Relaxed structures from a DFT study of interstitial Cu at the intrinsic stacking fault on (111) in AlAs (F-43m)

They can include metastable forms and reference structures, such as a clean host or a free molecule. Learned potentials proposed many of the starting structures, and made any amorphous part.

A guest at one site (Al96As96Cu, charge +1), relaxed in r2SCAN:
193
Lattice="12.0466 -6.9551 0 0 13.9102 0 0 0 26.2534" pbc="T T T"
As 6.023 -3.478 2.444
As 10.03 -3.472 2.436
As 4.017 -0.001 2.437
As 8.032 0.001 2.444
As 2.008 3.48 2.437
As 6.033 3.483 2.435
As 10.039 3.477 2.444
As -0.001 6.955 2.444
As 4.016 6.955 2.444
As 8.031 6.956 2.444
As 12.045 6.954 2.437
As 2.008 10.422 2.436
Al 12.037 -4.631 3.229
Al 4.025 2.324 3.229
Al 2.008 12.74 3.229
Al 6.024 -1.16 3.254
Al 10.039 -1.158 3.258
Al 8.032 2.318 3.258
Al 12.045 2.318 3.258
Al 2.008 5.797 3.254
Al 6.023 5.798 3.258
Al 10.038 5.795 3.254
Al 4.017 9.273 3.258
Al 8.03 9.273 3.259
As 8.03 -4.637 5.722
As 12.022 -4.622 5.692
As 6.026 -1.161 5.718
As 10.039 -1.158 5.722
As 4.041 2.333 5.691
As 8.032 2.318 5.722
As 2.008 5.8 5.718
As 6.024 5.797 5.722
As 10.036 5.794 5.718
As -0.001 9.273 5.722
As 4.016 9.273 5.722
As 2.008 12.723 5.692
Al 2.009 1.16 6.337
Al 4.024 -2.32 6.532
Al 8.033 -2.32 6.537
Al 6.029 1.153 6.532
Al 10.039 1.159 6.539
Al 0.003 4.645 6.532
Al 4.013 4.645 6.532
Al 8.029 4.636 6.537
Al 12.038 4.635 6.533
Al 2.008 8.117 6.537
Al 6.024 8.115 6.539
Al 10.033 8.108 6.533
As 2.007 1.159 8.805
As 10.033 -5.79 9
As 8.028 -2.317 8.998
As 12.038 -2.316 8.999
As 6.029 1.165 8.999
As 10.038 1.159 9.001
As 4.024 4.639 8.999
As 8.034 4.639 8.998
As 2.008 8.111 8.998
As 6.023 8.114 9.001
As 0.002 11.584 9
As 4.013 11.584 8.999
Al 6.027 -3.48 9.829
Al 10.031 -3.473 9.824
Al 4.026 -0.006 9.775
Al 8.035 -0.002 9.829
Al 2.008 3.49 9.775
Al 6.031 3.482 9.824
Al 10.035 3.475 9.829
Al 12.036 6.949 9.775
Al 0 6.96 9.829
Al 4.015 6.96 9.829
Al 8.027 6.953 9.829
Al 2.008 10.424 9.824
Cu 2.006 1.158 11.125
As 6.016 -3.473 12.295
As 10.024 -3.469 12.288
As 0.033 0.018 12.319
As 3.982 0.019 12.319
As 8.023 0.004 12.294
As 2.007 3.44 12.319
As 6.038 3.486 12.288
As 10.046 3.482 12.295
As 0 6.946 12.295
As 4.015 6.946 12.294
As 8.039 6.959 12.295
As 2.008 10.415 12.288
Al 10.033 -5.774 13.121
Al 8.018 -2.311 13.13
Al 12.024 -2.325 13.121
Al 6.028 1.181 13.12
Al 10.038 1.159 13.126
Al 4.037 4.63 13.12
Al 8.043 4.644 13.13
Al 2.008 8.099 13.13
Al 6.023 8.114 13.126
Al 0.016 11.576 13.121
Al 3.999 11.576 13.12
Al 2.008 1.159 13.455
As 10.038 -5.796 15.586
As 4.015 -2.32 15.586
As 8.032 -2.32 15.591
As 6.023 1.159 15.586
As 10.039 1.159 15.588
As -0.001 4.637 15.586
As 4.016 4.636 15.586
As 8.03 4.635 15.591
As 2.008 8.115 15.59
As 6.023 8.114 15.588
As 0 11.591 15.586
As 2.007 1.158 15.822
Al 6.026 -3.48 16.412
Al 10.039 -3.478 16.416
Al 8.034 -0.002 16.412
Al 6.023 3.477 16.416
Al 10.036 3.475 16.412
Al -0.001 6.958 16.412
Al 4.016 6.958 16.412
Al 8.027 6.953 16.412
Al 2.008 10.432 16.416
Al 4.064 -0.029 16.465
Al 2.007 3.534 16.465
Al 11.997 6.926 16.465
As 6.023 -3.479 18.867
As 10.037 -3.478 18.868
As 4.028 -0.008 18.906
As 8.031 -0.001 18.867
As 2.007 3.492 18.906
As 6.024 3.477 18.868
As 10.038 3.477 18.867
As 12.033 6.947 18.906
As 0 6.955 18.867
As 4.015 6.955 18.867
As 8.03 6.954 18.867
As 2.007 10.431 18.868
Al 12.04 -4.634 19.7
Al 6.037 -1.168 19.706
Al 10.039 -1.158 19.688
Al 4.021 2.321 19.7
Al 8.032 2.316 19.688
Al 12.045 2.318 19.688
Al 2.007 5.811 19.706
Al 6.022 5.797 19.688
Al 10.025 5.787 19.706
Al 4.017 9.273 19.688
Al 8.03 9.271 19.688
Al 2.007 12.743 19.7
As 8.03 -4.638 22.144
As 10.038 -1.159 22.144
As 8.031 2.318 22.144
As 6.023 5.796 22.144
As -0.001 9.273 22.144
As 4.015 9.273 22.144
As 12.044 -4.636 22.153
As 6.028 -1.163 22.156
As 4.017 2.319 22.152
As 2.007 5.801 22.156
As 10.034 5.792 22.156
As 2.007 12.748 22.153
Al 8.035 -2.321 22.966
Al 12.045 -2.316 22.965
Al 2.007 1.159 22.964
Al 6.026 1.158 22.965
Al 10.039 1.159 22.962
Al 4.016 4.639 22.965
Al 8.027 4.634 22.966
Al 12.044 4.634 22.965
Al 2.007 8.118 22.966
Al 6.023 8.114 22.962
Al 10.036 8.113 22.965
Al 4.017 11.589 22.965
As 10.037 -5.796 25.421
As 8.03 -2.318 25.422
As 12.045 -2.317 25.421
As 2.007 1.159 25.421
As 6.025 1.159 25.421
As 10.039 1.159 25.42
As 4.017 4.638 25.421
As 8.032 4.637 25.422
As 2.007 8.113 25.422
As 6.023 8.114 25.42
As -0.001 11.589 25.421
As 4.016 11.589 25.421
Al 6.023 -3.479 26.237
Al 10.036 -3.476 26.231
Al 4.017 -0.001 26.23
Al 8.032 0 26.236
Al 2.008 3.479 26.23
Al 6.026 3.479 26.231
Al 10.038 3.476 26.237
Al -0.001 6.956 26.237
Al 4.016 6.956 26.236
Al 8.03 6.955 26.237
Al 12.045 6.954 26.23
Al 2.008 10.429 26.231

A guest at one site (Al96As96Cu, charge +1), relaxed in r2SCAN:
193
Lattice="12.0466 -6.9551 0 0 13.9102 0 0 0 26.2534" pbc="T T T"
Al 6.023 -3.472 0
Al 10.038 -3.473 0
Al 4.014 -0.031 0.019
Al 8.087 -0.028 0.017
Al 1.975 3.501 0.019
Al 6.054 3.501 0.019
Al 10.038 3.482 0
Al 11.988 6.927 0.017
Al -0.001 6.96 0
Al 4.015 7.026 0.017
Al 8.03 6.96 0
Al 2.006 10.438 0
As 6.022 -3.475 2.452
As 10.036 -3.472 2.452
As 0.001 0.006 2.46
As 4.014 0.006 2.462
As 8.028 0.006 2.46
As 12.044 0.006 2.452
As 2.008 3.482 2.462
As 6.021 3.482 2.462
As 10.039 3.484 2.452
As 4.014 6.958 2.46
As 8.032 6.961 2.452
As 2.007 10.436 2.452
Al 8.03 -4.632 3.278
Al 12.04 -4.629 3.279
Al 6.022 -1.161 3.279
Al 10.041 -1.156 3.28
Al 4.014 2.323 3.283
Al 8.036 2.327 3.279
Al 2.001 5.804 3.279
Al 6.028 5.804 3.279
Al 10.035 5.799 3.28
Al -0.001 9.279 3.278
Al 4.014 9.282 3.28
Al 2.007 12.75 3.279
As 8.03 -4.632 5.73
As 12.045 -4.632 5.731
As 2.006 -1.155 5.731
As 6.022 -1.155 5.731
As 10.037 -1.154 5.732
As 4.014 2.323 5.733
As 8.03 2.323 5.731
As 2.006 5.801 5.731
As 6.022 5.801 5.731
As 10.038 5.801 5.732
As -0.001 9.279 5.73
As 4.014 9.278 5.732
Al 10.037 -5.791 6.552
Al 4.014 -2.314 6.552
Al 8.03 -2.314 6.552
Al 12.045 -2.313 6.552
Al 2.006 1.164 6.551
Al 6.023 1.164 6.551
Al 10.038 1.165 6.552
Al 4.014 4.643 6.551
Al 8.03 4.642 6.552
Al 2.006 8.12 6.552
Al 6.023 8.12 6.552
Al -0.001 11.596 6.552
As 10.038 -5.791 9.006
As 4.014 -2.313 9.006
As 8.03 -2.313 9.006
As 12.045 -2.313 9.006
As 2.006 1.164 9.006
As 6.022 1.164 9.006
As 10.038 1.164 9.006
As 4.014 4.642 9.006
As 8.03 4.642 9.006
As 2.007 8.119 9.006
As 6.022 8.119 9.006
As -0.001 11.597 9.006
Al 12.045 -6.95 9.83
Al 6.022 -3.473 9.83
Al 10.038 -3.473 9.83
Al 4.014 0.005 9.829
Al 8.03 0.005 9.83
Al 2.007 3.483 9.829
Al 6.022 3.483 9.829
Al 10.038 3.483 9.83
Al -0.001 6.96 9.83
Al 4.014 6.96 9.83
Al 8.03 6.96 9.83
Al 2.007 10.438 9.83
As 12.045 -6.95 12.295
As 6.022 -3.473 12.295
As 10.038 -3.473 12.295
As 4.014 0.005 12.295
As 8.03 0.005 12.295
As 12.045 0.005 12.295
As 2.006 3.483 12.295
As 6.022 3.483 12.295
As 10.038 3.482 12.295
As 4.014 6.96 12.295
As 8.03 6.96 12.295
As 2.006 10.438 12.295
Al 10.037 -5.791 13.116
Al 4.014 -2.314 13.115
Al 8.03 -2.314 13.116
Al 12.045 -2.313 13.115
Al 2.006 1.164 13.115
Al 6.022 1.164 13.115
Al 10.038 1.164 13.116
Al 4.014 4.642 13.115
Al 8.03 4.642 13.115
Al 12.045 4.642 13.116
Al 2.006 8.119 13.116
Al 6.022 8.119 13.116
As 10.037 -5.791 15.584
As 4.014 -2.315 15.584
As 8.03 -2.314 15.584
As 12.044 -2.312 15.584
As 2.006 1.164 15.584
As 6.023 1.164 15.584
As 10.038 1.164 15.584
As 4.014 4.643 15.584
As 8.031 4.643 15.584
As 12.045 4.642 15.584
As 2.006 8.12 15.584
As 6.022 8.12 15.584
Al 12.044 -6.951 16.395
Al 6.023 -3.473 16.396
Al 10.037 -3.473 16.396
Al 4.014 0.003 16.39
Al 8.031 0.004 16.395
Al 2.005 3.483 16.39
Al 6.024 3.483 16.39
Al 10.038 3.482 16.396
Al -0.001 6.961 16.396
Al 4.014 6.962 16.395
Al 8.03 6.961 16.396
Al 2.006 10.438 16.396
As 12.043 -6.951 18.859
As 6.023 -3.474 18.859
As 10.037 -3.473 18.859
As 4.014 -0.006 18.858
As 8.032 0.004 18.858
As 12.045 0.006 18.859
As 1.997 3.488 18.858
As 6.031 3.488 18.858
As 10.039 3.483 18.859
As 4.014 6.963 18.859
As 8.03 6.961 18.859
As 2.006 10.437 18.859
Al 4.014 2.323 19.6
Al 8.03 -4.632 19.674
Al 12.04 -4.636 19.671
Al 6.029 -1.157 19.671
Al 10.04 -1.155 19.673
Al 8.036 2.319 19.671
Al 2.007 5.808 19.671
Al 6.022 5.808 19.671
Al 10.036 5.8 19.673
Al -0.001 9.279 19.674
Al 4.014 9.281 19.673
Al 2 12.753 19.671
As 8.03 -4.632 22.138
As 12.036 -4.625 22.136
As 6.021 -1.166 22.136
As 10.037 -1.154 22.136
As 4.014 2.323 22.104
As 8.039 2.33 22.136
As 1.996 5.806 22.136
As 6.033 5.806 22.136
As 10.039 5.801 22.136
As -0.001 9.278 22.138
As 4.014 9.277 22.136
As 2.008 12.745 22.136
Al 1.974 1.146 22.934
Al 6.055 1.146 22.934
Al 4.014 4.679 22.934
Al 8.035 -2.316 22.955
Al 12.04 -2.31 22.957
Al 10.042 1.161 22.955
Al 8.035 4.645 22.957
Al 12.04 4.639 22.955
Al 2.007 8.125 22.955
Al 6.022 8.125 22.955
Al 10.033 8.116 22.955
Al 4.014 11.591 22.957
Cu 4.014 2.323 24.593
As 10.031 -5.786 25.416
As 8.028 -2.321 25.416
As 12.037 -2.308 25.416
As 1.979 1.149 25.433
As 6.049 1.148 25.433
As 10.044 1.169 25.416
As 8.039 4.647 25.416
As 4.014 4.673 25.433
As 1.999 8.122 25.416
As 6.03 8.122 25.416
As 0 11.589 25.416
As 4.014 11.587 25.416

A guest at one site (Al96As96Cu, charge +1), relaxed in r2SCAN:
193
Lattice="12.0466 -6.9551 0 0 13.9102 0 0 0 26.2534" pbc="T T T"
Cu 2.009 1.162 1.617
As 10.029 -3.473 2.441
As 8.036 0.005 2.441
As 12.038 0.003 2.441
As 6.031 3.483 2.441
As 10.04 3.47 2.441
As 4.022 6.958 2.441
As 8.024 6.96 2.441
As 2.007 10.422 2.441
As 6.021 10.425 2.441
As 4.042 -0.016 2.458
As 2.007 3.509 2.458
As 12.019 6.939 2.457
Al 8.03 -4.637 3.278
Al 12.015 -4.619 3.297
Al 6.08 -1.192 3.296
Al 10.038 -1.159 3.278
Al 4.046 2.336 3.297
Al 8.03 2.318 3.278
Al 12.045 2.318 3.278
Al 6.022 5.796 3.278
Al 9.981 5.763 3.295
Al 2.007 5.862 3.296
Al 4.016 9.273 3.278
Al 2.007 12.714 3.297
As 8.029 -4.635 5.73
As 2.007 -1.158 5.74
As 6.021 -1.158 5.738
As 10.036 -1.158 5.73
As 0.001 2.318 5.74
As 4.014 2.318 5.74
As 8.032 2.32 5.73
As 2.007 5.794 5.738
As 6.025 5.797 5.73
As 10.04 5.797 5.738
As -0.001 9.271 5.73
As 4.015 9.272 5.73
Al 10.033 -5.792 6.557
Al 8.033 -2.32 6.558
Al 12.041 -2.315 6.558
Al 2.007 1.16 6.561
Al 6.028 1.163 6.557
Al 10.038 1.159 6.556
Al 4.021 4.64 6.558
Al 8.028 4.636 6.558
Al 2.007 8.118 6.558
Al 6.023 8.115 6.556
Al -0.001 11.586 6.557
Al 4.015 11.586 6.557
As 10.038 -5.795 9.008
As 4.015 -2.319 9.009
As 8.03 -2.318 9.009
As 2.007 1.16 9.011
As 6.023 1.16 9.008
As 10.038 1.16 9.008
As -0.001 4.637 9.009
As 4.015 4.637 9.009
As 8.031 4.638 9.009
As 2.007 8.114 9.009
As 6.023 8.115 9.007
As -0.001 11.592 9.008
Al 12.045 -6.955 9.835
Al 6.023 -3.478 9.835
Al 10.038 -3.477 9.835
Al 4.016 0 9.835
Al 8.031 0.001 9.836
Al 12.045 0.001 9.836
Al 2.007 3.479 9.836
Al 6.023 3.478 9.836
Al 10.038 3.477 9.835
Al 4.016 6.956 9.836
Al 8.03 6.956 9.836
Al 2.007 10.432 9.836
As 6.022 -3.477 12.297
As 10.038 -3.477 12.297
As -0.001 0 12.297
As 4.015 0 12.297
As 8.03 0.001 12.298
As 2.007 3.478 12.298
As 6.023 3.478 12.298
As 10.038 3.478 12.297
As -0.001 6.955 12.298
As 4.015 6.955 12.298
As 8.03 6.956 12.298
As 2.007 10.433 12.298
Al 10.038 -5.796 13.121
Al 4.015 -2.318 13.121
Al 8.03 -2.318 13.121
Al 2.007 1.159 13.121
Al 6.022 1.16 13.121
Al 10.038 1.159 13.121
Al -0.001 4.637 13.121
Al 4.015 4.637 13.121
Al 8.03 4.637 13.121
Al 2.007 8.114 13.121
Al 6.022 8.115 13.121
Al -0.001 11.592 13.121
As 10.038 -5.796 15.587
As 4.015 -2.318 15.587
As 8.03 -2.318 15.586
As 2.007 1.16 15.587
As 6.023 1.159 15.586
As 10.038 1.159 15.586
As -0.001 4.637 15.586
As 4.015 4.637 15.587
As 8.031 4.637 15.586
As 2.007 8.114 15.586
As 6.023 8.115 15.586
As -0.001 11.592 15.586
Al 6.023 -3.477 16.4
Al 10.038 -3.477 16.4
Al -0.001 0 16.4
Al 4.015 0 16.4
Al 8.031 0 16.4
Al 2.007 3.478 16.4
Al 6.023 3.478 16.4
Al 10.038 3.478 16.4
Al -0.001 6.956 16.4
Al 4.015 6.956 16.401
Al 8.03 6.955 16.401
Al 2.007 10.433 16.4
As 12.045 -6.955 18.861
As 6.023 -3.478 18.861
As 10.037 -3.477 18.861
As 4.016 0 18.861
As 8.031 0 18.861
As 2.007 3.478 18.861
As 6.024 3.478 18.861
As 10.038 3.477 18.861
As -0.001 6.955 18.861
As 4.015 6.955 18.861
As 8.03 6.955 18.861
As 2.007 10.431 18.861
Al 8.03 -4.637 19.674
Al 12.045 -4.636 19.668
Al 6.024 -1.16 19.673
Al 10.038 -1.158 19.674
Al 4.016 2.319 19.668
Al 8.031 2.318 19.674
Al 12.045 2.318 19.674
Al 2.007 5.798 19.673
Al 6.022 5.797 19.674
Al 10.037 5.795 19.673
Al 4.016 9.274 19.674
Al 2.007 12.75 19.668
As 8.029 -4.637 22.137
As 12.037 -4.632 22.136
As 6.025 -1.161 22.137
As 10.038 -1.158 22.137
As 4.024 2.324 22.136
As 8.032 2.318 22.137
As 12.045 2.317 22.137
As 2.007 5.799 22.137
As 6.023 5.797 22.137
As 10.036 5.795 22.137
As 4.015 9.272 22.137
As 2.007 12.74 22.136
Al 4.022 -2.322 22.95
Al 2.007 1.159 22.879
Al 6.029 1.155 22.949
Al 0 4.644 22.949
Al 4.014 4.644 22.949
Al 12.04 4.634 22.949
Al 10.032 8.11 22.949
Al 8.033 -2.32 22.951
Al 10.038 1.159 22.953
Al 8.029 4.636 22.951
Al 2.007 8.117 22.951
Al 6.023 8.114 22.952
As 10.029 -5.789 25.414
As 8.03 -2.318 25.415
As 12.035 -2.314 25.414
As 2.007 1.159 25.383
As 6.032 1.166 25.414
As 10.038 1.159 25.416
As 4.025 4.641 25.414
As 8.031 4.637 25.415
As 2.007 8.113 25.415
As 6.023 8.114 25.416
As 0.001 11.58 25.414
As 4.014 11.58 25.415
Al 6.028 -3.48 26.233
Al 10.033 -3.475 26.236
Al 4.047 -0.019 26.212
Al 8.035 -0.003 26.234
Al 2.007 3.515 26.212
Al 6.028 3.481 26.236
Al 10.033 3.475 26.233
Al 12.014 6.936 26.212
Al 0 6.961 26.233
Al 4.015 6.961 26.233
Al 8.026 6.952 26.233
Al 2.007 10.426 26.236

A guest at one site (Al96As96Cu, charge +1), relaxed in r2SCAN:
193
Lattice="12.0466 -6.9551 0 0 13.9102 0 0 0 26.2534" pbc="T T T"
As 10.035 -3.482 2.44
As 4.015 -0.005 2.44
As 8.032 -0.005 2.442
As 12.045 -0.007 2.44
As 2.007 3.474 2.44
As 6.026 3.473 2.44
As 10.039 3.473 2.44
As 4.015 6.948 2.44
As 8.028 6.95 2.442
As 12.045 6.95 2.44
As 2.007 10.419 2.434
As 6.021 10.428 2.44
Al 12.043 -4.639 3.245
Al 4.017 2.316 3.245
Al 2.007 12.737 3.234
Al 6.024 -1.164 3.251
Al 10.039 -1.165 3.257
Al 8.033 2.314 3.252
Al 12.044 2.311 3.25
Al 2.007 5.792 3.254
Al 6.022 5.79 3.257
Al 10.036 5.791 3.251
Al 4.016 9.266 3.25
Al 8.028 9.269 3.252
As 12.04 -4.638 5.712
As 6.027 -1.163 5.715
As 10.04 -1.168 5.72
As 4.02 2.317 5.712
As 8.036 2.315 5.715
As 12.044 2.305 5.713
As 2.007 5.795 5.718
As 6.02 5.787 5.72
As 10.034 5.792 5.715
As 4.016 9.26 5.713
As 8.024 9.27 5.715
As 2.007 12.708 5.698
Al 2.007 1.121 6.42
Al 8.032 -2.323 6.533
Al 10.038 1.15 6.533
Al 6.03 1.155 6.518
Al 0.005 4.637 6.535
Al 4.009 4.637 6.535
Al 8.028 4.632 6.533
Al 12.033 4.62 6.519
Al 2.007 8.112 6.534
Al 6.022 8.105 6.533
Al 10.03 8.111 6.518
Al 4.028 11.575 6.519
As 2.007 1.198 8.899
As 9.997 -5.763 8.985
As 8.025 -2.313 8.995
As 6.063 1.192 8.985
As 10.043 1.158 8.995
As 0.001 4.646 9
As 4.013 4.646 9
As 8.035 4.642 8.995
As 12.036 4.621 8.983
As 2.007 8.123 8.997
As 6.017 8.113 8.995
As 4.024 11.576 8.983
Al 4.105 -0.017 9.749
Al 11.955 6.938 9.749
Al 10.036 -3.45 9.826
Al 8.046 -0.001 9.827
Al 2.007 3.502 9.828
Al 6.025 3.505 9.826
Al 10.029 3.47 9.828
Al 0.003 6.965 9.828
Al 4.011 6.965 9.828
Al 8.014 6.954 9.827
Al 2.007 10.438 9.824
Al 6.031 10.425 9.828
Cu 2.007 0.321 11.08
As 10.038 -3.447 12.29
As 4.037 -0.024 12.329
As 8.025 0.003 12.292
As 12.045 0.007 12.294
As 2.007 3.481 12.313
As 6.022 3.508 12.29
As 10.035 3.474 12.294
As 12.023 6.932 12.329
As 4.015 6.962 12.294
As 8.036 6.959 12.292
As 2.007 10.429 12.291
As 6.025 10.429 12.294
Al 10.008 -5.747 13.12
Al 8.019 -2.311 13.133
Al 12.044 -2.301 13.136
Al 6.052 1.208 13.12
Al 10.036 1.158 13.129
Al 8.041 4.644 13.133
Al 4.016 4.655 13.136
Al 2.007 8.111 13.13
Al 6.024 8.113 13.129
Al 0 11.552 13.147
Al 4.013 11.552 13.147
Al 2.007 1.231 13.322
As 10.038 -5.797 15.581
As 8.029 -2.322 15.592
As 12.045 -2.318 15.596
As 6.022 1.158 15.581
As 10.037 1.155 15.591
As 4.015 4.637 15.596
As 8.031 4.633 15.592
As 12.045 4.625 15.604
As 2.007 8.112 15.591
As 6.023 8.11 15.591
As 4.015 11.58 15.604
As 2.007 1.155 15.719
Al 10.038 -3.478 16.416
Al 4.045 -0.021 16.438
Al 8.032 -0.004 16.412
Al 2.007 3.509 16.448
Al 6.023 3.477 16.416
Al 10.033 3.469 16.421
Al 12.016 6.934 16.438
Al -0.001 6.957 16.417
Al 4.015 6.957 16.417
Al 8.028 6.951 16.412
Al 2.007 10.422 16.427
Al 6.028 10.424 16.421
As 10.037 -3.481 18.868
As 4.022 -0.007 18.885
As 8.029 -0.003 18.866
As 2.007 3.482 18.892
As 6.024 3.474 18.868
As 10.036 3.473 18.873
As 12.038 6.949 18.885
As -0.001 6.953 18.87
As 4.015 6.953 18.87
As 8.031 6.952 18.866
As 2.007 10.427 18.877
As 6.024 10.428 18.873
Al 12.042 -4.638 19.694
Al 6.03 -1.167 19.698
Al 10.038 -1.161 19.687
Al 4.019 2.317 19.694
Al 8.03 2.313 19.691
Al 12.044 2.314 19.693
Al 2.007 5.802 19.699
Al 6.023 5.794 19.687
Al 10.031 5.788 19.698
Al 4.017 9.27 19.693
Al 8.031 9.268 19.691
Al 2.007 12.745 19.692
As 12.044 -4.641 22.148
As 10.038 -1.163 22.143
As 4.016 2.315 22.148
As 8.03 2.314 22.145
As 12.045 2.314 22.147
As 6.023 5.792 22.143
As 4.015 9.27 22.147
As 8.031 9.269 22.146
As 2.007 12.748 22.147
As 6.025 -1.164 22.15
As 2.007 5.795 22.151
As 10.035 5.791 22.15
Al 8.033 -2.323 22.964
Al 12.045 -2.321 22.962
Al 2.007 1.156 22.962
Al 6.024 1.155 22.964
Al 10.038 1.155 22.962
Al 4.016 4.634 22.962
Al 8.028 4.632 22.964
Al 12.045 4.633 22.962
Al 2.007 8.112 22.964
Al 6.023 8.11 22.962
Al 10.037 8.11 22.964
Al 4.015 11.588 22.962
As 8.031 -2.323 25.421
As 12.045 -2.323 25.419
As 2.007 1.155 25.42
As 6.024 1.154 25.421
As 10.038 1.155 25.42
As 4.016 4.632 25.419
As 8.03 4.632 25.421
As 2.007 8.108 25.42
As 6.022 8.11 25.42
As 10.037 8.11 25.421
As -0.001 11.587 25.419
As 4.015 11.587 25.419
Al 10.038 -3.482 26.233
Al 4.015 -0.004 26.232
Al 8.032 -0.005 26.235
Al 12.045 -0.005 26.233
Al 2.007 3.474 26.232
Al 6.023 3.473 26.233
Al 10.038 3.473 26.232
Al 4.015 6.95 26.233
Al 8.029 6.95 26.235
Al 12.045 6.951 26.232
Al 2.007 10.426 26.229
Al 6.022 10.428 26.232

A guest at one site (Al96As96Cu, charge +1), relaxed in r2SCAN:
193
Lattice="12.0466 -6.9551 0 0 13.9102 0 0 0 26.2534" pbc="T T T"
As 6.022 -3.473 2.446
As 10.037 -3.472 2.444
As 0 0.005 2.445
As 4.015 0.005 2.445
As 8.03 0.005 2.445
As 12.045 0.004 2.443
As 2.006 3.484 2.444
As 6.023 3.484 2.444
As 10.039 3.483 2.444
As 4.015 6.962 2.448
As 8.031 6.959 2.443
As 2.007 10.438 2.446
Al 8.03 -4.633 3.258
Al 12.044 -4.63 3.255
Al 2.007 -1.154 3.258
Al 6.023 -1.154 3.258
Al 10.037 -1.154 3.257
Al 4.015 2.325 3.255
Al 8.032 2.325 3.255
Al 2.007 5.802 3.259
Al 6.023 5.802 3.259
Al 10.039 5.801 3.257
Al -0.001 9.277 3.258
Al 4.015 9.28 3.262
As 8.029 -4.633 5.718
As 12.04 -4.626 5.714
As 2.006 -1.153 5.72
As 6.023 -1.153 5.72
As 10.036 -1.153 5.718
As 4.015 2.326 5.716
As 8.036 2.329 5.714
As 2.006 5.804 5.72
As 6.023 5.804 5.72
As 10.04 5.802 5.718
As 0.001 9.278 5.718
As 4.015 9.28 5.724
Al 10.037 -5.79 6.53
Al 4.015 -2.311 6.531
Al 8.03 -2.315 6.53
Al 12.044 -2.309 6.529
Al 2 1.17 6.514
Al 6.029 1.17 6.515
Al 10.04 1.165 6.53
Al 4.015 4.645 6.528
Al 8.032 4.646 6.529
Al 2.007 8.121 6.535
Al 6.022 8.121 6.535
Al -0.001 11.595 6.53
As 10.036 -5.789 8.992
As 4.015 -2.308 9.001
As 8.03 -2.32 8.993
As 12.04 -2.306 8.991
As 1.985 1.181 8.979
As 6.044 1.181 8.979
As 10.041 1.166 8.992
As 4.015 4.647 8.99
As 8.036 4.649 8.991
As 2.009 8.122 8.997
As 6.02 8.122 8.997
As -0.001 11.59 8.993
Al 4.015 0.04 9.709
Al 6.024 -3.472 9.821
Al 10.041 -3.474 9.816
Al 8.04 -0.004 9.801
Al 2.002 3.499 9.802
Al 6.028 3.499 9.802
Al 10.036 3.481 9.816
Al 0.001 6.964 9.817
Al 4.015 6.962 9.819
Al 8.029 6.964 9.817
Al 12.037 6.951 9.801
Al 2.006 10.438 9.821
As 4.015 -0.051 12.196
As 10.043 -3.487 12.286
As 8.072 -0.036 12.276
As 1.997 3.489 12.274
As 6.033 3.49 12.274
As 10.033 3.468 12.286
As 4.015 6.943 12.289
As 12.004 6.919 12.276
As 0.004 6.953 12.287
As 8.025 6.953 12.287
As 2.008 10.418 12.293
As 6.021 10.418 12.293
Al 1.915 1.171 13.039
Al 6.114 1.171 13.039
Al 8.032 -2.35 13.117
Al 12.037 -2.314 13.119
Al 10.054 1.157 13.119
Al 4.015 4.627 13.114
Al 8.039 4.641 13.119
Al 12.044 4.606 13.117
Al 2.011 8.1 13.121
Al 6.019 8.1 13.121
Al 10.022 8.112 13.119
Al 4.015 11.559 13.123
Cu 4.015 0.869 14.365
As 8.031 -2.352 15.58
As 12.043 -2.317 15.586
As 1.985 1.181 15.621
As 6.045 1.181 15.621
As 10.032 1.152 15.584
As 4.015 4.64 15.581
As 8.033 4.638 15.586
As 12.045 4.603 15.58
As 2.006 8.105 15.587
As 6.023 8.105 15.587
As 10.045 8.107 15.584
As 4.015 11.584 15.607
Al 10.049 -3.489 16.417
Al 8.059 -0.054 16.405
Al 12.044 -0.001 16.415
Al 2.009 3.517 16.431
Al 6.02 3.517 16.431
Al 10.027 3.466 16.417
Al 12.017 6.901 16.405
Al 4.015 6.958 16.415
Al 8.033 6.954 16.415
Al 2.004 10.413 16.422
Al 6.026 10.413 16.422
Al 4.015 -0.073 16.599
As 10.037 -3.477 18.869
As 0.003 0.001 18.859
As 8.027 0.002 18.859
As 12.044 0.002 18.868
As 2.004 3.487 18.879
As 6.026 3.487 18.879
As 10.039 3.478 18.869
As 4.015 6.956 18.869
As 8.032 6.957 18.868
As 2.007 10.429 18.874
As 6.023 10.429 18.874
As 4.015 0.005 18.992
Al 8.033 -4.638 19.695
Al 12.043 -4.634 19.692
Al 6.049 -1.176 19.721
Al 10.039 -1.158 19.689
Al 8.034 2.321 19.692
Al 12.043 2.317 19.695
Al 4.015 2.357 19.72
Al 2.006 5.807 19.699
Al 6.024 5.807 19.699
Al 10.037 5.797 19.689
Al 4.015 9.271 19.698
Al 1.981 12.734 19.72
As 8.032 -4.635 22.149
As 12.045 -4.636 22.145
As 10.037 -1.157 22.144
As 8.031 2.319 22.145
As 12.045 2.32 22.149
As 10.04 5.798 22.144
As 6.029 -1.16 22.167
As 4.015 2.329 22.167
As 2.007 5.801 22.151
As 6.023 5.801 22.151
As 4.015 9.275 22.15
As 2.001 12.75 22.167
Al 10.038 -5.795 22.967
Al 8.037 -2.32 22.976
Al 12.045 -2.316 22.964
Al 2.004 1.164 22.972
Al 6.026 1.164 22.972
Al 10.038 1.16 22.967
Al 4.015 4.648 22.977
Al 8.031 4.639 22.964
Al 12.039 4.635 22.976
Al 2.006 8.119 22.971
Al 6.024 8.119 22.971
Al 4.015 11.59 22.973
As 10.039 -5.793 25.422
As 4.015 -2.315 25.427
As 8.032 -2.316 25.429
As 12.045 -2.315 25.42
As 2.006 1.164 25.426
As 6.023 1.164 25.426
As 10.038 1.162 25.422
As 4.015 4.645 25.43
As 8.031 4.64 25.42
As 12.044 4.639 25.429
As 2.007 8.119 25.425
As 6.023 8.119 25.425
Al 12.045 -6.951 26.241
Al 6.023 -3.474 26.242
Al 10.04 -3.475 26.24
Al 4.015 0.004 26.24
Al 8.031 0.004 26.241
Al 12.045 0.003 26.239
Al 2.006 3.483 26.24
Al 6.024 3.483 26.24
Al 10.037 3.48 26.24
Al 4.015 6.963 26.244
Al 8.031 6.958 26.239
Al 2.007 10.436 26.242
